Relaxed structures from a DFT study of these cases:
- Fe on In's site with added H near the interface of amorphous Al2O3 on bixbyite In2O3(001)
- Fe on In's site near the interface of amorphous Al2O3 on bixbyite In2O3(001)

They can include metastable forms and reference structures, such as a clean host or a free molecule. Learned potentials proposed many of the starting structures, and made any amorphous part.

A periodic cell (Al44FeHIn47O138, charge +1, net moment 5 μB), relaxed in r2SCAN:
231
Lattice="10.1571 0 0 0 10.1571 0 0 0 26.5713" pbc="T T T"
O 6.482 4.025 0.134
O 1.963 4.536 0.271
O 3.874 9.481 0.349
In 2.676 7.776 0.941
In 7.874 2.697 1.114
In 0.079 4.972 1.069
In 7.595 7.759 1.131
In 0.211 9.836 1.059
In 5.289 0.579 1.242
In 2.702 2.794 1.223
In 5.341 5.435 1.249
O 9.312 1.242 2.101
O 1.185 6.442 2.148
O 6.306 9.101 2.134
O 4.194 4.042 2.235
O 4 6.797 2.332
O 1.712 9.172 2.417
O 3.657 1.344 2.546
O 8.739 4.139 2.489
O 6.788 6.343 2.529
O 9.066 8.655 2.477
O 6.502 1.742 2.63
O 1.37 3.633 2.679
In 7.822 0.122 3.317
In 2.646 5.25 3.303
In 9.972 2.68 3.671
In 0.472 7.768 3.653
In 5.514 7.763 3.658
In 4.907 2.679 3.756
In 2.655 0.161 3.983
In 7.786 5.228 4.059
O 1.341 1.716 4.84
O 6.43 3.684 4.827
O 9.104 6.811 4.848
O 4.002 8.726 4.755
O 8.738 1.272 4.875
O 3.64 4.141 4.915
O 1.724 6.354 4.887
O 6.787 9.193 4.861
O 1.246 9.116 5.219
O 4.088 1.34 5.286
O 9.201 4.035 5.277
O 6.315 6.441 5.251
In 0.151 0.514 6.216
In 2.677 2.709 6.229
In 7.762 2.685 6.211
In 5.196 4.9 6.229
In 0.162 5.583 6.228
In 2.678 7.776 6.203
In 7.74 7.779 6.214
In 5.22 9.963 6.196
O 6.328 1.353 7.185
O 1.261 4.057 7.246
O 4.093 6.436 7.212
O 9.169 9.141 7.163
O 6.775 4.106 7.542
O 3.642 9.201 7.545
O 1.701 1.29 7.595
O 1.343 6.827 7.649
O 6.412 8.747 7.635
O 9.097 1.75 7.672
O 4.002 3.668 7.698
O 8.745 6.374 7.651
In 7.743 0.171 8.406
In 2.665 5.247 8.463
In 4.878 7.784 8.745
In 9.976 7.847 8.704
In 0.482 2.718 8.777
In 5.553 2.684 8.763
In 2.679 0.162 9.095
In 7.73 5.196 9.058
O 6.486 6.802 9.834
O 4.004 1.726 9.924
O 9.149 3.782 9.923
O 1.33 8.759 9.9
O 8.719 9.185 9.931
O 6.8 1.289 9.952
O 3.666 6.376 9.967
O 1.641 4.168 10.062
O 6.364 4.051 10.299
O 4.104 9.145 10.311
O 1.233 1.367 10.359
O 9.431 6.503 10.504
H 10.088 6.871 11.137
In 5.184 0.548 11.335
In 2.675 2.666 11.345
In 7.787 2.727 11.288
In 5.25 5.59 11.29
In 2.703 7.82 11.296
In 7.668 7.846 11.3
In 0.119 9.997 11.326
Fe 0.185 4.694 11.357
O 4.118 4.027 12.153
O 1.147 6.361 12.259
O 6.256 9.15 12.253
O 9.162 1.377 12.378
O 6.415 1.836 12.636
O 8.834 4.172 12.569
O 6.796 6.366 12.591
O 9.098 8.751 12.638
O 1.308 3.645 12.708
O 4.009 6.86 12.687
O 1.681 9.144 12.668
O 3.606 1.296 12.839
In 2.696 5.263 13.35
In 7.656 0.139 13.456
In 0.413 7.695 13.826
In 4.905 2.731 13.876
In 9.982 2.715 13.938
In 5.493 7.734 13.959
In 7.876 5.309 14.128
In 2.554 0.049 14.293
O 3.764 4.235 14.782
O 8.905 6.979 14.864
O 6.976 8.945 14.884
O 4.149 9.028 15.008
O 1.057 1.405 15.071
O 6.709 3.568 15.071
O 8.674 1.131 15.198
O 5.802 1.221 15.188
O 6.093 6.125 15.232
O 2.078 6.303 15.191
O 9.326 4.17 15.311
O 1.097 8.907 15.443
Al 7.24 2 15.789
Al 8.001 8.068 15.958
Al 4.774 0.128 16.094
Al 10.134 0.17 16.102
O 3.341 1.165 16.239
Al 6.044 4.739 16.266
Al 3.039 4.917 16.265
O 1.578 3.867 16.391
Al 1.915 2.092 16.727
Al 0.033 4.772 16.716
Al 1.662 7.305 16.66
O 9.131 9.062 16.927
O 4.624 4.086 17.091
O 0.102 6.503 17.186
O 7.476 4.866 17.388
O 7.058 7.584 17.352
O 0.632 1.078 17.528
O 7.29 2.06 17.548
O 2.847 6.125 17.596
O 5.577 9.887 17.58
O 1.461 8.502 18.016
O 9.763 3.927 18.307
O 2.451 2.786 18.447
Al 8.001 3.455 18.424
Al 7.597 6.311 18.407
Al 9.866 8.136 18.372
Al 4.175 3.202 18.549
Al 5.855 8.286 18.579
Al 6.507 0.808 18.716
O 4.137 7.985 18.959
Al 0.758 0.706 19.274
Al 1.096 3.589 19.349
Al 2.601 8.717 19.346
O 5.008 1.812 19.366
Al 3.352 6.219 19.378
O 6.213 6.594 19.4
O 8.907 6.949 19.45
O 4.287 4.571 19.639
O 6.819 9.402 19.598
O 9.742 9.537 19.609
O 6.929 3.916 19.717
O 2.461 0.271 19.753
O 7.718 1.453 20.021
O 0.306 2.195 20.166
O 1.883 4.883 20.241
O 2.103 7.323 20.286
Al 5.944 5.322 20.6
Al 8.236 9.836 20.66
Al 3.938 1.018 20.769
Al 6.496 2.572 20.913
O 4.291 6.267 21.207
Al 8.572 6.785 21.259
Al 3.694 4.248 21.413
O 3.105 2.483 21.502
Al 9.277 2.275 21.568
Al 1.666 6.171 21.633
O 5.546 1.227 21.726
O 7.311 5.681 21.738
O 5.451 3.948 21.782
O 7.904 8.374 21.798
O 3.744 9.502 21.766
O 9.175 0.543 22.013
O 10.058 6.119 22.001
O 7.768 2.954 22.099
Al 3.998 7.724 22.192
O 0.16 3.395 22.505
O 2.503 4.683 22.688
Al 1.841 2.865 22.818
O 1.499 0.982 22.943
O 2.404 7.36 22.854
Al 6.945 4.241 23.083
Al 2.941 0.002 23.198
Al 6.951 8.299 23.342
Al 0.011 0.085 23.397
Al 9.965 4.96 23.403
Al 5.74 1.192 23.473
O 5.227 7.743 23.488
O 0.117 8.581 23.954
O 6.909 10.027 23.978
O 4.117 0.929 24.119
O 6.174 2.735 24.163
O 8.441 4.674 24.17
O 6.129 5.394 24.172
O 7.956 7.381 24.439
Al 1.763 7.713 24.531
O 1.668 3.162 24.603
O 0.86 5.886 24.564
O 2.504 9.358 24.655
O 9.498 1.064 24.78
Al 4.839 6.37 24.887
Al 2.336 4.883 25.153
O 4.118 4.597 25.317
Al 7.499 5.8 25.258
Al 7.932 0.359 25.373
O 3.141 6.821 25.444
Al 9.458 7.778 25.392
Al 0.475 2.26 25.57
Al 5.278 3.278 25.573
Al 3.236 0.48 25.745
O 6.029 6.742 26.292
O 0.883 8.083 26.33
O 8.618 9.154 26.311
O 4.228 2.015 26.433
O 1.599 1.179 26.528
O 6.952 1.174 26.523
O 8.796 6.344 26.545
O 9.598 3.228 26.565

A periodic cell (Al44FeHIn47O138, charge +1, net moment 5 μB), relaxed in r2SCAN:
231
Lattice="10.1571 0 0 0 10.1571 0 0 0 26.5713" pbc="T T T"
O 6.491 4.034 0.128
O 1.969 4.529 0.282
O 3.883 9.484 0.35
In 2.683 7.779 0.948
In 7.881 2.702 1.117
In 0.086 4.971 1.081
In 7.603 7.763 1.138
In 0.216 9.84 1.062
In 5.296 0.582 1.248
In 2.71 2.793 1.237
In 5.35 5.439 1.256
O 9.319 1.248 2.101
O 1.2 6.444 2.147
O 6.313 9.104 2.138
O 4.205 4.042 2.239
O 4.009 6.8 2.337
O 1.721 9.177 2.415
O 8.745 4.139 2.489
O 6.796 6.345 2.529
O 9.075 8.664 2.472
O 3.667 1.345 2.552
O 6.509 1.749 2.632
O 1.377 3.636 2.69
In 7.829 0.127 3.322
In 2.658 5.252 3.312
In 0.482 7.769 3.649
In 9.979 2.678 3.682
In 5.522 7.765 3.665
In 4.919 2.683 3.765
In 2.663 0.162 3.989
In 7.793 5.228 4.061
O 1.347 1.709 4.846
O 6.442 3.684 4.842
O 9.112 6.812 4.816
O 4.008 8.73 4.76
O 8.743 1.271 4.881
O 3.656 4.146 4.921
O 1.734 6.358 4.889
O 6.797 9.195 4.862
O 6.324 6.442 5.246
O 1.252 9.114 5.216
O 4.097 1.341 5.287
O 9.208 4.033 5.275
In 0.153 0.497 6.225
In 2.685 2.71 6.226
In 7.773 2.693 6.23
In 5.221 4.904 6.243
In 0.164 5.589 6.22
In 2.677 7.783 6.211
In 7.761 7.779 6.208
In 5.229 9.966 6.2
O 6.332 1.359 7.191
O 1.266 4.053 7.234
O 4.103 6.445 7.204
O 9.191 9.117 7.191
O 3.649 9.207 7.55
O 1.711 1.292 7.597
O 6.797 4.118 7.581
O 8.741 6.364 7.582
O 6.417 8.742 7.63
O 9.102 1.731 7.665
O 4.013 3.671 7.697
O 1.344 6.825 7.654
In 7.753 0.149 8.391
In 2.676 5.256 8.432
In 4.876 7.793 8.749
In 0.487 2.711 8.762
In 5.559 2.697 8.773
In 9.958 7.776 8.77
In 2.68 0.165 9.098
In 7.787 5.235 9.095
O 6.777 1.248 9.938
O 3.997 1.743 9.943
O 9.168 3.691 9.93
O 6.437 6.817 9.859
O 1.325 8.77 9.894
O 1.643 4.22 10.038
O 3.646 6.379 9.959
O 8.725 9.201 9.951
O 6.395 4.053 10.332
O 4.085 9.146 10.322
O 1.231 1.374 10.362
O 9.254 6.371 10.39
In 7.804 2.645 11.215
Fe 0.212 4.926 11.193
In 5.17 0.528 11.335
In 2.63 2.685 11.348
In 5.226 5.594 11.27
In 2.674 7.804 11.284
In 7.73 7.806 11.289
In 0.122 9.999 11.316
H 8.039 5.066 12.025
O 4.085 4.028 12.146
O 1.186 6.381 12.257
O 6.27 9.125 12.25
O 9.175 1.444 12.412
O 8.663 4.426 12.434
O 6.424 1.832 12.62
O 6.831 6.313 12.601
O 1.202 3.689 12.672
O 4.019 6.856 12.682
O 9.087 8.804 12.66
O 1.677 9.157 12.665
O 3.592 1.302 12.847
In 2.677 5.258 13.347
In 7.644 0.141 13.457
In 0.399 7.701 13.78
In 4.903 2.73 13.852
In 5.494 7.738 13.94
In 10.066 2.66 13.973
In 2.571 0.018 14.29
In 7.839 5.345 14.286
O 3.754 4.215 14.776
O 8.905 7.014 14.883
O 6.963 8.949 14.898
O 4.159 9.017 15.01
O 1.09 1.359 15.098
O 6.706 3.569 15.095
O 8.691 1.131 15.209
O 5.808 1.217 15.172
O 9.357 4.168 15.248
O 2.07 6.265 15.202
O 6.039 6.121 15.265
O 1.093 8.869 15.442
Al 7.242 1.988 15.79
Al 8.002 8.102 15.979
Al 4.791 0.117 16.092
Al 10.156 0.142 16.119
O 3.361 1.147 16.27
Al 6.002 4.722 16.294
Al 3.021 4.899 16.258
O 1.571 3.826 16.381
Al 0.04 4.748 16.703
Al 1.641 7.284 16.652
Al 1.935 2.063 16.756
O 9.134 9.068 16.954
O 4.594 4.06 17.101
O 0.085 6.474 17.18
O 7.47 4.853 17.378
O 7.07 7.576 17.357
O 0.642 1.057 17.544
O 7.28 2.048 17.547
O 2.826 6.098 17.598
O 5.595 9.871 17.576
O 1.453 8.476 18.019
O 9.753 3.901 18.285
Al 7.992 3.438 18.425
Al 7.608 6.297 18.407
Al 9.864 8.132 18.393
O 2.44 2.774 18.46
Al 4.162 3.184 18.567
Al 5.856 8.268 18.583
Al 6.503 0.793 18.722
O 4.135 7.966 18.946
Al 0.759 0.699 19.294
Al 1.083 3.587 19.347
Al 2.605 8.706 19.34
O 5.002 1.793 19.368
Al 3.321 6.193 19.378
O 6.218 6.578 19.392
O 8.911 6.939 19.458
O 6.813 9.389 19.608
O 9.742 9.53 19.625
O 6.924 3.909 19.713
O 4.276 4.556 19.65
O 2.462 0.258 19.757
O 7.713 1.444 20.017
O 0.301 2.195 20.173
O 1.859 4.899 20.214
O 2.109 7.326 20.298
Al 5.945 5.322 20.604
Al 8.231 9.832 20.67
Al 3.944 1.005 20.778
Al 6.504 2.567 20.918
O 4.299 6.259 21.212
Al 8.576 6.782 21.27
Al 3.714 4.239 21.427
O 3.113 2.478 21.505
Al 9.287 2.273 21.585
Al 1.666 6.167 21.638
O 5.553 1.224 21.731
O 7.315 5.676 21.738
O 5.462 3.942 21.787
O 7.905 8.371 21.805
O 3.751 9.498 21.772
O 9.175 0.542 22.019
O 10.06 6.117 22.011
O 7.775 2.954 22.098
Al 4 7.717 22.194
O 0.166 3.394 22.515
O 2.499 4.68 22.666
Al 1.847 2.863 22.821
O 1.502 0.978 22.942
O 2.409 7.354 22.862
Al 6.952 4.239 23.089
Al 2.945 10.155 23.203
Al 0.015 0.082 23.403
Al 9.971 4.958 23.414
Al 6.952 8.297 23.352
Al 5.743 1.19 23.48
O 5.228 7.742 23.492
O 0.12 8.577 23.956
O 6.913 10.027 23.984
O 4.119 0.93 24.12
O 6.179 2.735 24.163
O 8.444 4.672 24.175
O 6.134 5.394 24.172
O 7.96 7.378 24.443
Al 1.767 7.712 24.54
O 1.678 3.164 24.604
O 0.87 5.88 24.569
O 2.507 9.359 24.66
O 9.505 1.066 24.782
Al 4.843 6.369 24.891
Al 2.34 4.884 25.17
O 4.12 4.595 25.308
Al 7.5 5.796 25.268
Al 7.938 0.363 25.378
Al 9.46 7.78 25.399
O 3.146 6.819 25.453
Al 0.483 2.263 25.574
Al 5.283 3.28 25.575
Al 3.242 0.483 25.75
O 6.032 6.743 26.293
O 0.888 8.082 26.331
O 8.621 9.157 26.311
O 4.234 2.018 26.436
O 1.605 1.181 26.531
O 6.956 1.181 26.524
O 8.802 6.346 26.55
O 9.604 3.234 26.564

A periodic cell (Al44FeHIn47O138, charge +1, net moment 5 μB), relaxed in r2SCAN:
231
Lattice="10.1571 0 0 0 10.1571 0 0 0 26.5713" pbc="T T T"
O 6.484 4.022 0.134
O 1.965 4.531 0.268
O 3.878 9.479 0.348
In 2.681 7.771 0.936
In 7.877 2.694 1.112
In 0.082 4.968 1.064
In 7.593 7.756 1.125
In 0.212 9.832 1.051
In 5.292 0.578 1.24
In 2.704 2.794 1.221
In 5.34 5.433 1.247
O 9.316 1.239 2.098
O 1.194 6.433 2.146
O 6.307 9.099 2.132
O 4.196 4.041 2.242
O 4.002 6.795 2.334
O 1.714 9.168 2.407
O 3.66 1.345 2.543
O 8.745 4.134 2.486
O 6.789 6.339 2.522
O 9.066 8.655 2.465
O 6.502 1.743 2.629
O 1.376 3.627 2.684
In 7.822 0.119 3.311
In 2.65 5.245 3.31
In 0.472 7.759 3.635
In 9.974 2.674 3.672
In 5.518 7.761 3.656
In 4.91 2.679 3.756
In 2.654 0.162 3.97
In 7.795 5.228 4.049
O 4.003 8.735 4.747
O 1.337 1.708 4.848
O 6.438 3.682 4.828
O 9.106 6.809 4.817
O 8.732 1.27 4.869
O 3.645 4.142 4.932
O 1.726 6.344 4.896
O 6.791 9.192 4.858
O 6.328 6.439 5.239
O 1.24 9.113 5.194
O 4.088 1.338 5.28
O 9.209 4.027 5.28
In 0.132 0.479 6.202
In 2.681 2.694 6.227
In 7.754 2.686 6.218
In 5.237 4.899 6.231
In 0.145 5.588 6.224
In 2.669 7.803 6.186
In 7.755 7.779 6.21
In 5.226 9.966 6.194
O 6.314 1.361 7.194
O 4.122 6.468 7.175
O 9.183 9.112 7.191
O 1.247 4.041 7.3
O 3.64 9.209 7.542
O 1.693 1.277 7.585
O 9.072 1.711 7.643
O 6.806 4.122 7.579
O 8.742 6.365 7.593
O 1.337 6.841 7.631
O 6.407 8.745 7.626
O 4.015 3.674 7.688
In 2.7 5.294 8.311
In 7.732 0.145 8.408
In 0.432 2.65 8.735
In 5.571 2.708 8.79
In 4.869 7.8 8.755
In 9.95 7.777 8.785
In 2.686 0.173 9.096
In 7.792 5.243 9.116
O 6.411 6.818 9.85
O 6.805 1.291 9.949
O 9.251 3.718 9.943
O 1.322 8.79 9.892
O 8.715 9.191 9.946
O 3.995 1.746 9.951
O 3.6 6.344 9.962
O 1.747 4.422 10.173
O 1.231 1.421 10.341
O 6.412 4.062 10.323
O 4.086 9.147 10.313
O 9.219 6.384 10.413
H 2.398 5.025 10.584
In 5.203 0.536 11.331
In 7.818 2.718 11.288
In 5.253 5.598 11.294
In 2.666 7.832 11.304
In 7.72 7.789 11.308
In 0.104 10.005 11.316
In 2.648 2.606 11.437
Fe 0.011 4.939 11.383
O 4.086 4.036 12.128
O 6.273 9.137 12.239
O 1.158 6.376 12.287
O 9.173 1.391 12.383
O 6.421 1.84 12.632
O 8.801 4.215 12.58
O 6.778 6.365 12.619
O 1.292 3.665 12.704
O 3.995 6.863 12.674
O 9.086 8.783 12.654
O 1.67 9.184 12.658
O 3.623 1.279 12.865
In 2.678 5.262 13.376
In 7.652 0.135 13.456
In 0.388 7.715 13.797
In 4.92 2.733 13.879
In 10.001 2.731 13.931
In 5.491 7.732 13.948
In 7.857 5.315 14.16
In 2.551 0.035 14.313
O 3.771 4.222 14.783
O 8.9 6.986 14.866
O 6.964 8.947 14.892
O 4.151 9.02 15.01
O 1.059 1.403 15.075
O 6.71 3.567 15.083
O 8.676 1.127 15.198
O 5.806 1.222 15.191
O 2.108 6.288 15.218
O 9.328 4.168 15.314
O 6.076 6.125 15.251
O 1.09 8.895 15.435
Al 7.247 1.996 15.792
Al 7.997 8.075 15.961
Al 4.783 0.12 16.093
Al 10.131 0.169 16.099
O 3.343 1.151 16.248
Al 6.038 4.735 16.279
Al 3.046 4.912 16.272
O 1.584 3.859 16.394
Al 1.918 2.084 16.729
Al 0.04 4.764 16.72
Al 1.665 7.293 16.664
O 9.131 9.063 16.93
O 4.622 4.076 17.098
O 0.103 6.497 17.187
O 7.476 4.861 17.393
O 7.063 7.582 17.358
O 0.633 1.072 17.53
O 7.295 2.054 17.552
O 2.847 6.112 17.615
O 5.583 9.882 17.582
O 1.463 8.495 18.015
O 9.766 3.922 18.311
Al 8.005 3.45 18.428
Al 7.601 6.306 18.41
Al 9.866 8.133 18.37
O 2.452 2.778 18.453
Al 4.174 3.194 18.556
Al 5.858 8.281 18.582
Al 6.511 0.802 18.718
O 4.141 7.981 18.964
Al 0.76 0.701 19.275
Al 2.601 8.71 19.346
O 5.011 1.804 19.37
Al 1.099 3.583 19.355
Al 3.36 6.214 19.384
O 6.215 6.586 19.401
O 8.91 6.944 19.453
O 4.29 4.563 19.646
O 6.82 9.396 19.602
O 9.744 9.531 19.611
O 6.932 3.909 19.721
O 2.463 0.264 19.755
O 7.721 1.446 20.025
O 0.308 2.188 20.169
O 1.886 4.871 20.256
O 2.106 7.317 20.288
Al 5.946 5.314 20.601
Al 8.239 9.83 20.661
Al 3.94 1.01 20.77
Al 6.498 2.564 20.915
O 4.294 6.261 21.21
Al 8.574 6.78 21.259
Al 3.696 4.242 21.418
O 3.107 2.476 21.506
Al 9.278 2.268 21.569
Al 1.667 6.166 21.635
O 5.547 1.221 21.728
O 7.314 5.675 21.74
O 5.453 3.942 21.787
O 7.907 8.368 21.799
O 3.747 9.496 21.769
O 9.176 0.537 22.015
O 10.06 6.114 22.003
O 7.77 2.947 22.102
Al 3.999 7.719 22.192
O 0.162 3.389 22.508
O 2.509 4.677 22.7
Al 1.842 2.858 22.819
O 1.5 0.975 22.945
O 2.406 7.354 22.856
Al 6.947 4.234 23.083
Al 2.943 10.154 23.199
Al 6.952 8.292 23.341
Al 0.013 0.078 23.397
Al 9.965 4.954 23.403
Al 5.741 1.187 23.474
O 5.228 7.736 23.489
O 0.119 8.574 23.953
O 6.909 10.02 23.979
O 4.118 0.924 24.12
O 6.177 2.728 24.165
O 8.442 4.667 24.171
O 6.13 5.386 24.174
O 7.957 7.374 24.438
Al 1.764 7.708 24.532
O 1.672 3.153 24.604
O 0.86 5.88 24.565
O 2.504 9.354 24.656
O 9.5 1.057 24.781
Al 4.841 6.367 24.885
Al 2.338 4.875 25.146
O 4.12 4.593 25.321
Al 7.5 5.793 25.258
Al 7.933 0.354 25.371
O 3.144 6.818 25.445
Al 9.46 7.771 25.39
Al 0.476 2.254 25.569
Al 5.281 3.276 25.572
Al 3.238 0.477 25.745
O 6.03 6.74 26.291
O 0.884 8.076 26.329
O 8.618 9.148 26.305
O 4.231 2.013 26.433
O 1.601 1.175 26.528
O 6.956 1.169 26.524
O 8.798 6.338 26.544
O 9.6 3.224 26.564

A periodic cell (Al44FeHIn47O138, charge +1, net moment 5 μB), relaxed in r2SCAN:
231
Lattice="10.1571 0 0 0 10.1571 0 0 0 26.5713" pbc="T T T"
O 6.49 4.027 0.135
O 1.975 4.524 0.285
O 3.888 9.482 0.353
In 2.689 7.778 0.951
In 7.886 2.698 1.119
In 0.091 4.967 1.087
In 7.61 7.76 1.14
In 0.224 9.838 1.066
In 5.303 0.58 1.249
In 2.715 2.788 1.241
In 5.359 5.437 1.264
O 9.325 1.244 2.103
O 6.319 9.101 2.14
O 4.209 4.04 2.242
O 1.204 6.441 2.151
O 4.015 6.798 2.34
O 1.726 9.174 2.419
O 8.748 4.137 2.494
O 6.804 6.344 2.536
O 9.081 8.659 2.477
O 3.673 1.341 2.555
O 6.515 1.746 2.634
O 1.381 3.633 2.692
In 7.834 0.123 3.325
In 2.663 5.249 3.316
In 9.983 2.675 3.686
In 0.486 7.764 3.655
In 5.528 7.763 3.671
In 4.925 2.681 3.768
In 2.669 0.158 3.994
In 7.797 5.225 4.069
O 1.352 1.705 4.847
O 6.446 3.681 4.847
O 9.116 6.809 4.832
O 4.012 8.726 4.766
O 8.746 1.269 4.882
O 3.662 4.144 4.923
O 1.736 6.353 4.894
O 6.802 9.192 4.866
O 1.257 9.109 5.219
O 4.104 1.34 5.291
O 9.213 4.03 5.281
O 6.326 6.439 5.256
In 0.155 0.491 6.223
In 2.69 2.711 6.229
In 7.778 2.69 6.236
In 0.167 5.584 6.231
In 2.682 7.776 6.217
In 7.763 7.777 6.22
In 5.236 9.965 6.207
In 5.22 4.901 6.253
O 6.34 1.354 7.2
O 1.27 4.049 7.237
O 4.099 6.435 7.219
O 9.193 9.117 7.195
O 1.718 1.283 7.59
O 6.802 4.118 7.581
O 8.745 6.359 7.612
O 6.422 8.745 7.636
O 3.652 9.203 7.553
O 9.11 1.723 7.666
O 4.012 3.67 7.707
O 1.347 6.819 7.661
In 7.758 0.152 8.417
In 2.666 5.247 8.464
In 4.884 7.784 8.744
In 0.499 2.692 8.757
In 5.569 2.695 8.777
In 9.965 7.78 8.767
In 2.688 0.176 9.099
In 7.772 5.234 9.113
O 4.006 1.749 9.949
O 9.128 3.665 9.904
O 6.448 6.811 9.853
O 1.337 8.768 9.902
O 6.794 1.27 9.96
O 1.614 4.172 10.045
O 3.647 6.388 9.979
O 8.725 9.168 9.954
O 6.366 4.056 10.325
O 4.12 9.168 10.305
O 1.244 1.372 10.371
O 9.315 6.366 10.449
Fe 0.063 4.68 11.236
In 5.188 0.547 11.345
In 7.763 2.697 11.295
In 5.229 5.593 11.287
In 7.715 7.786 11.309
In 2.733 7.88 11.293
In 0.121 9.994 11.327
In 2.656 2.7 11.351
H 0.324 6.76 11.459
O 1.04 6.504 12.126
O 4.102 4.044 12.195
O 6.26 9.126 12.25
O 9.168 1.377 12.388
O 8.799 4.166 12.559
O 6.755 6.364 12.613
O 6.405 1.817 12.658
O 1.29 3.759 12.698
O 3.948 6.855 12.706
O 9.097 8.757 12.659
O 1.682 9.17 12.677
O 3.584 1.331 12.857
In 7.66 0.119 13.45
In 2.672 5.272 13.395
In 4.899 2.746 13.879
In 9.976 2.751 13.909
In 0.397 7.743 13.882
In 5.477 7.739 13.957
In 7.863 5.322 14.126
In 2.533 0.08 14.303
O 3.791 4.299 14.828
O 8.856 7.006 14.871
O 6.932 8.977 14.909
O 1.843 6.449 15
O 4.121 9.025 15.011
O 1.035 1.465 15.077
O 6.706 3.571 15.072
O 8.653 1.129 15.203
O 5.762 1.247 15.212
O 6.077 6.134 15.25
O 9.322 4.188 15.298
O 1.066 9.001 15.461
Al 7.221 1.995 15.788
Al 7.967 8.09 15.967
Al 4.758 0.119 16.098
Al 10.094 0.202 16.108
O 3.317 1.159 16.245
Al 6.056 4.741 16.269
O 1.584 3.881 16.378
Al 3.125 4.771 16.381
Al 1.643 7.312 16.605
Al 1.887 2.083 16.715
Al 0.03 4.785 16.699
O 9.109 9.071 16.94
O 4.667 4.025 17.13
O 0.102 6.508 17.18
O 7.478 4.868 17.393
O 7.043 7.581 17.359
O 0.613 1.089 17.539
O 7.286 2.052 17.55
O 2.861 6.128 17.497
O 5.561 9.881 17.589
O 1.47 8.483 17.998
O 9.761 3.92 18.283
O 2.456 2.799 18.427
Al 8 3.451 18.418
Al 7.604 6.314 18.409
Al 9.872 8.136 18.363
Al 4.187 3.16 18.593
Al 5.849 8.273 18.582
Al 6.515 0.792 18.716
O 4.13 7.947 18.936
Al 0.762 0.704 19.28
Al 1.087 3.594 19.329
Al 2.608 8.715 19.325
O 5.016 1.782 19.385
Al 3.312 6.198 19.36
O 6.224 6.588 19.409
O 8.916 6.949 19.448
O 4.275 4.562 19.642
O 6.821 9.389 19.599
O 9.753 9.531 19.61
O 2.471 0.267 19.744
O 6.927 3.9 19.716
O 7.725 1.437 20.024
O 0.316 2.201 20.163
O 1.857 4.931 20.159
O 2.113 7.339 20.287
Al 5.958 5.321 20.605
Al 8.244 9.828 20.661
Al 3.952 1 20.786
Al 6.513 2.558 20.921
O 4.3 6.252 21.216
Al 8.583 6.783 21.259
Al 3.731 4.249 21.428
O 3.122 2.485 21.495
Al 9.29 2.269 21.57
Al 1.671 6.174 21.621
O 5.559 1.221 21.74
O 7.329 5.672 21.738
O 5.471 3.942 21.786
O 7.912 8.37 21.8
O 3.756 9.498 21.77
O 9.192 0.537 22.01
O 10.068 6.119 22.002
O 7.782 2.947 22.102
Al 4.007 7.714 22.193
O 0.168 3.392 22.502
O 2.485 4.684 22.631
Al 1.848 2.866 22.808
O 1.515 0.98 22.941
O 2.413 7.356 22.855
Al 6.966 4.236 23.091
Al 2.954 10.153 23.206
Al 6.962 8.297 23.348
Al 0.025 0.084 23.4
Al 9.983 4.958 23.405
Al 5.754 1.189 23.486
O 5.237 7.74 23.489
O 0.129 8.58 23.957
O 6.924 10.025 23.985
O 4.128 0.927 24.124
O 6.188 2.735 24.167
O 8.458 4.674 24.173
O 6.146 5.393 24.173
O 7.969 7.381 24.444
Al 1.774 7.709 24.537
O 1.679 3.174 24.593
O 0.88 5.882 24.565
O 2.516 9.355 24.661
O 9.513 1.067 24.779
Al 4.852 6.364 24.89
Al 2.344 4.887 25.178
O 4.122 4.59 25.29
Al 7.513 5.8 25.264
Al 7.948 0.361 25.378
Al 9.469 7.781 25.399
O 3.153 6.816 25.453
Al 0.49 2.267 25.57
Al 5.286 3.279 25.575
Al 3.248 0.481 25.752
O 6.039 6.738 26.295
O 0.897 8.081 26.332
O 8.632 9.157 26.314
O 4.239 2.017 26.438
O 1.612 1.184 26.527
O 6.964 1.176 26.525
O 9.61 3.232 26.566
O 8.81 6.345 26.55
